Relaxed crystal structures

YAuSi (P63mc), relaxed in r2SCAN:
{"group": "P6_3mc", "cell": {"a": 4.258, "c": 7.893}, "sites": [["Y", "2a", 0, 0, 0], ["Au", "2b", "1/3", "2/3", 0.2565], ["Si", "2b", "1/3", "2/3", 0.741]]}

YCuSi (P-6m2), relaxed in r2SCAN:
{"group": "P-6m2", "cell": {"a": 4.013, "c": 4.05}, "sites": [["Y", "1a", 0, 0, 0], ["Cu", "1d", "1/3", "2/3", 0.5], ["Si", "1f", "2/3", "1/3", 0.5]]}

Ca2CuAlSi2 (P-6m2), relaxed in r2SCAN:
{"group": "P-6m2", "cell": {"a": 4.115, "c": 8.871}, "sites": [["Ca", "2g", 0, 0, 0.2245], ["Cu", "1c", "1/3", "2/3", 0], ["Al", "1d", "1/3", "2/3", 0.5], ["Si", "1e", "2/3", "1/3", 0], ["Si", "1f", "2/3", "1/3", 0.5]]}

YAgSi (P-6m2), relaxed in r2SCAN:
{"group": "P-6m2", "cell": {"a": 4.339, "c": 3.791}, "sites": [["Y", "1a", 0, 0, 0], ["Ag", "1d", "1/3", "2/3", 0.5], ["Si", "1f", "2/3", "1/3", 0.5]]}
